Relaxed structures from a DFT study of cyclo[CH(SiCl3)CHCHCHCH] adsorbed on Ru/Si-terminated CsCl-type RuSi(110)

They can include metastable forms and reference structures, such as a clean host or a free molecule. Learned potentials proposed many of the starting structures, and made any amorphous part.

A slab (C5Cl3H5Ru32Si33), relaxed in rev-vdW-DF2 with the first 32 atoms held:
78
Lattice="10.1525 0 0 -3.3842 9.5719 0 0 0 25" pbc="T T F"
Ru 0.846 1.196 6
Si 3.384 1.196 6
Ru 5.922 1.196 6
Si 8.46 1.196 6
Si 0 3.59 6
Ru 2.538 3.59 6
Si 5.076 3.59 6
Ru 7.614 3.59 6
Ru -0.846 5.982 6
Si 1.692 5.982 6
Ru 4.23 5.982 6
Si 6.768 5.982 6
Si -1.692 8.375 6
Ru 0.846 8.375 6
Si 3.384 8.375 6
Ru 5.922 8.375 6
Si 0 0 8.072
Ru 2.538 0 8.072
Si 5.076 0 8.072
Ru 7.614 0 8.072
Ru -0.846 2.393 8.072
Si 1.692 2.393 8.072
Ru 4.23 2.393 8.072
Si 6.768 2.393 8.072
Si -1.692 4.786 8.072
Ru 0.846 4.786 8.072
Si 3.384 4.786 8.072
Ru 5.922 4.786 8.072
Ru -2.538 7.179 8.072
Si 0 7.179 8.072
Ru 2.538 7.179 8.072
Si 5.076 7.179 8.072
Ru 0.88 1.169 10.129
Ru 5.887 1.224 10.121
Ru 2.576 3.567 10.129
Ru 7.61 3.585 10.086
Ru -0.844 5.988 10.086
Ru 4.231 5.974 10.086
Ru 0.808 8.4 10.121
Ru 5.931 8.378 10.086
Si 3.384 1.197 10.244
Si 8.46 1.198 10.172
Si -0.022 3.605 10.184
Si 5.08 3.596 10.21
Si 1.69 5.982 10.172
Si 6.769 5.982 10.159
Si -1.697 8.37 10.211
Si 3.405 8.361 10.181
Ru 7.63 0.013 12.112
Si 1.623 2.442 12.134
Ru 9.285 2.379 12.121
Ru 0.852 4.811 12.121
Ru 5.943 4.81 12.123
Ru 2.531 7.16 12.112
Ru 7.598 7.151 12.123
Si 1.737 9.541 12.132
Ru 2.565 0.025 12.319
Ru 4.216 2.36 12.319
Si 6.769 2.403 12.266
Si -1.67 4.771 12.29
Si 3.407 4.807 12.26
Si -0.009 7.175 12.266
Si 5.055 7.194 12.299
Si 6.757 9.543 12.26
C 2.366 1.004 14.386
C 3.228 2.222 14.386
C 4.579 1.818 14.549
H 2.046 9.321 14.522
C -0.187 9.437 14.55
H 1.321 1.046 14.693
H 2.84 3.193 14.693
C 4.585 0.348 14.925
H 5.346 2.493 14.928
H -0.568 8.488 14.93
Si 4.838 0.173 16.787
Cl 6.69 0.906 17.271
Cl 1.365 7.757 17.28
Cl 3.407 1.196 17.839

A slab (C5Cl3H5Ru32Si33), relaxed in rev-vdW-DF2 with the first 32 atoms held:
78
Lattice="10.1525 0 0 -3.3842 9.5719 0 0 0 25" pbc="T T F"
Ru 0.846 1.196 6
Si 3.384 1.196 6
Ru 5.922 1.196 6
Si 8.46 1.196 6
Si 0 3.59 6
Ru 2.538 3.59 6
Si 5.076 3.59 6
Ru 7.614 3.59 6
Ru -0.846 5.982 6
Si 1.692 5.982 6
Ru 4.23 5.982 6
Si 6.768 5.982 6
Si -1.692 8.375 6
Ru 0.846 8.375 6
Si 3.384 8.375 6
Ru 5.922 8.375 6
Si 0 0 8.072
Ru 2.538 0 8.072
Si 5.076 0 8.072
Ru 7.614 0 8.072
Ru -0.846 2.393 8.072
Si 1.692 2.393 8.072
Ru 4.23 2.393 8.072
Si 6.768 2.393 8.072
Si -1.692 4.786 8.072
Ru 0.846 4.786 8.072
Si 3.384 4.786 8.072
Ru 5.922 4.786 8.072
Ru -2.538 7.179 8.072
Si 0 7.179 8.072
Ru 2.538 7.179 8.072
Si 5.076 7.179 8.072
Ru 0.849 1.203 10.086
Ru 5.923 1.188 10.086
Ru 2.501 3.614 10.121
Ru 7.623 3.593 10.086
Ru -0.811 5.955 10.13
Ru 4.195 6.011 10.121
Ru 0.883 8.353 10.128
Ru 5.918 8.372 10.086
Si 3.383 1.197 10.172
Si 8.462 1.197 10.159
Si -0.004 3.585 10.211
Si 5.098 3.575 10.181
Si 1.692 5.984 10.244
Si 6.769 5.985 10.173
Si -1.713 8.391 10.184
Si 3.388 8.383 10.21
Ru 2.545 0.026 12.121
Ru 7.637 0.026 12.122
Ru 4.224 2.375 12.112
Ru 9.292 2.367 12.123
Si 3.429 4.755 12.132
Ru 5.938 4.8 12.112
Si -0.068 7.228 12.134
Ru 7.594 7.166 12.122
Si 5.1 0.022 12.259
Si 1.684 2.389 12.266
Si 6.748 2.409 12.299
Ru 0.877 4.812 12.321
Si 8.45 4.759 12.261
Ru 2.524 7.15 12.318
Si 5.078 7.19 12.265
Si -3.362 9.558 12.289
C 0.681 5.789 14.388
C 1.533 7.014 14.384
H 3.756 4.561 14.523
C 2.888 6.621 14.546
C 1.521 4.658 14.552
H -0.364 5.825 14.697
H 1.138 7.983 14.688
H 1.149 3.706 14.933
C 2.906 5.152 14.926
H 3.649 7.304 14.925
Si 3.161 4.985 16.788
Cl 3.082 2.999 17.291
Cl 5.01 5.729 17.266
Cl 1.729 6.007 17.838

A slab (C5Cl3H5Ru32Si33), relaxed in rev-vdW-DF2 with the first 32 atoms held:
78
Lattice="10.1525 0 0 -3.3842 9.5719 0 0 0 25" pbc="T T F"
Ru 0.846 1.196 6
Si 3.384 1.196 6
Ru 5.922 1.196 6
Si 8.46 1.196 6
Si 0 3.59 6
Ru 2.538 3.59 6
Si 5.076 3.59 6
Ru 7.614 3.59 6
Ru -0.846 5.982 6
Si 1.692 5.982 6
Ru 4.23 5.982 6
Si 6.768 5.982 6
Si -1.692 8.375 6
Ru 0.846 8.375 6
Si 3.384 8.375 6
Ru 5.922 8.375 6
Si 0 0 8.072
Ru 2.538 0 8.072
Si 5.076 0 8.072
Ru 7.614 0 8.072
Ru -0.846 2.393 8.072
Si 1.692 2.393 8.072
Ru 4.23 2.393 8.072
Si 6.768 2.393 8.072
Si -1.692 4.786 8.072
Ru 0.846 4.786 8.072
Si 3.384 4.786 8.072
Ru 5.922 4.786 8.072
Ru -2.538 7.179 8.072
Si 0 7.179 8.072
Ru 2.538 7.179 8.072
Si 5.076 7.179 8.072
Ru 0.853 1.202 10.094
Ru 5.921 1.195 10.078
Ru 2.489 3.622 10.136
Ru 7.61 3.597 10.092
Ru -0.801 5.947 10.136
Ru 4.232 5.974 10.091
Ru 0.842 8.365 10.095
Ru 5.922 8.375 10.079
Si 3.388 1.188 10.18
Si 8.459 1.196 10.168
Si -0.003 3.581 10.204
Si 5.086 3.587 10.182
Si 1.691 5.991 10.207
Si 6.759 5.983 10.18
Si -1.696 8.384 10.182
Si 3.39 8.383 10.167
Ru 2.544 -0.001 12.134
Ru 7.619 0.011 12.113
Ru 4.227 2.386 12.111
Ru 9.289 2.377 12.117
Ru 5.922 4.788 12.14
Ru 2.572 7.203 12.118
Ru 7.609 7.181 12.11
Si 1.689 2.368 12.236
Si 3.409 4.777 12.193
Si 8.436 4.783 12.215
Si -0.004 7.207 12.232
Si 5.083 0.011 12.29
Si 6.752 2.385 12.292
Ru 0.852 4.804 12.348
Si 5.097 7.203 12.281
Si 6.768 9.56 12.292
H 2.534 6.902 14.435
C 1.598 4.865 14.53
C 0.193 4.703 14.631
H -0.296 3.732 14.719
H 2.284 4.027 14.667
C 1.934 6.233 15.113
C -0.381 5.93 15.184
H -1.448 6.095 15.332
C 0.604 6.819 15.458
H 0.473 7.837 15.822
Cl 4.847 5.262 16.017
Si 3.06 6.08 16.612
Cl 3.402 7.947 17.378
Cl 2.223 4.879 18.041

A slab (C5Cl3H5Ru32Si33), relaxed in rev-vdW-DF2 with the first 32 atoms held:
78
Lattice="10.1525 0 0 -3.3842 9.5719 0 0 0 25" pbc="T T F"
Ru 0.846 1.196 6
Si 3.384 1.196 6
Ru 5.922 1.196 6
Si 8.46 1.196 6
Si 0 3.59 6
Ru 2.538 3.59 6
Si 5.076 3.59 6
Ru 7.614 3.59 6
Ru -0.846 5.982 6
Si 1.692 5.982 6
Ru 4.23 5.982 6
Si 6.768 5.982 6
Si -1.692 8.375 6
Ru 0.846 8.375 6
Si 3.384 8.375 6
Ru 5.922 8.375 6
Si 0 0 8.072
Ru 2.538 0 8.072
Si 5.076 0 8.072
Ru 7.614 0 8.072
Ru -0.846 2.393 8.072
Si 1.692 2.393 8.072
Ru 4.23 2.393 8.072
Si 6.768 2.393 8.072
Si -1.692 4.786 8.072
Ru 0.846 4.786 8.072
Si 3.384 4.786 8.072
Ru 5.922 4.786 8.072
Ru -2.538 7.179 8.072
Si 0 7.179 8.072
Ru 2.538 7.179 8.072
Si 5.076 7.179 8.072
Ru 0.849 1.202 10.086
Ru 5.923 1.187 10.086
Ru 2.501 3.613 10.121
Ru 7.623 3.592 10.086
Ru -0.812 5.954 10.129
Ru 4.195 6.009 10.121
Ru 0.884 8.352 10.129
Ru 5.918 8.371 10.086
Si 3.382 1.195 10.172
Si 8.461 1.195 10.159
Si -0.005 3.583 10.21
Si 5.098 3.574 10.181
Si 1.692 5.982 10.243
Si 6.769 5.984 10.172
Si -1.714 8.39 10.185
Si 3.388 8.382 10.21
Ru 2.545 0.024 12.122
Ru 7.635 0.023 12.123
Ru 4.224 2.373 12.112
Ru 9.29 2.364 12.122
Si 3.429 4.754 12.13
Ru 5.938 4.798 12.112
Si -0.068 7.226 12.135
Ru 7.594 7.164 12.122
Si 5.099 0.019 12.26
Si 1.683 2.387 12.265
Si 6.747 2.407 12.299
Ru 0.873 4.809 12.318
Si 8.449 4.757 12.26
Ru 2.525 7.143 12.319
Si 5.078 7.188 12.265
Si -3.362 9.556 12.289
C 0.679 5.784 14.386
C 1.544 7 14.388
H 3.74 4.521 14.511
C 1.507 4.642 14.546
C 2.894 6.591 14.548
H -0.366 5.828 14.694
H 1.159 7.971 14.697
H 1.124 3.694 14.925
C 2.898 5.12 14.92
H 3.665 7.263 14.927
Si 3.155 4.933 16.779
Cl 3.076 2.941 17.257
Cl 5.004 5.67 17.268
Cl 1.72 5.941 17.839

A slab (C5Cl3H5Ru32Si33), relaxed in rev-vdW-DF2 with the first 32 atoms held:
78
Lattice="10.1525 0 0 -3.3842 9.5719 0 0 0 25" pbc="T T F"
Ru 0.846 1.196 6
Si 3.384 1.196 6
Ru 5.922 1.196 6
Si 8.46 1.196 6
Si 0 3.59 6
Ru 2.538 3.59 6
Si 5.076 3.59 6
Ru 7.614 3.59 6
Ru -0.846 5.982 6
Si 1.692 5.982 6
Ru 4.23 5.982 6
Si 6.768 5.982 6
Si -1.692 8.375 6
Ru 0.846 8.375 6
Si 3.384 8.375 6
Ru 5.922 8.375 6
Si 0 0 8.072
Ru 2.538 0 8.072
Si 5.076 0 8.072
Ru 7.614 0 8.072
Ru -0.846 2.393 8.072
Si 1.692 2.393 8.072
Ru 4.23 2.393 8.072
Si 6.768 2.393 8.072
Si -1.692 4.786 8.072
Ru 0.846 4.786 8.072
Si 3.384 4.786 8.072
Ru 5.922 4.786 8.072
Ru -2.538 7.179 8.072
Si 0 7.179 8.072
Ru 2.538 7.179 8.072
Si 5.076 7.179 8.072
Ru 0.876 1.178 10.11
Ru 5.916 1.235 10.075
Ru 2.561 3.583 10.102
Ru 7.623 3.608 10.083
Ru -0.835 5.993 10.09
Ru 4.245 5.984 10.076
Ru 0.822 8.406 10.122
Ru 5.932 8.379 10.088
Si 3.4 1.177 10.249
Si 8.448 1.197 10.167
Si -0.015 3.596 10.181
Si 5.089 3.603 10.181
Si 1.69 5.972 10.169
Si 6.771 5.979 10.171
Si -1.705 8.367 10.199
Si 3.369 8.38 10.183
Ru 7.616 0.001 12.107
Si 1.609 2.427 12.147
Ru 9.27 2.372 12.117
Ru 0.831 4.785 12.129
Ru 5.93 4.782 12.12
Ru 2.544 7.124 12.1
Ru 7.604 7.148 12.124
Ru 4.197 2.377 12.218
Si 6.72 2.36 12.24
Si 0.005 7.188 12.215
Si 5.067 7.176 12.239
Ru 2.525 0.025 12.274
Si 3.382 4.755 12.282
Si 8.457 4.758 12.28
Si 6.757 9.558 12.284
Si 1.767 9.46 12.615
C 2.739 1.087 14.38
C 3.869 2.049 14.399
C -0.156 9.332 14.46
C 1.35 9.404 14.544
H 1.727 1.374 14.674
H 6.019 1.615 14.772
H 3.652 3.032 14.831
H -0.734 8.503 14.869
C 5.01 1.255 15.046
H 1.854 8.583 15.067
Si 5.01 1.391 16.925
Cl 5.319 3.359 17.436
Cl 6.548 0.257 17.678
Cl 3.252 0.768 17.786
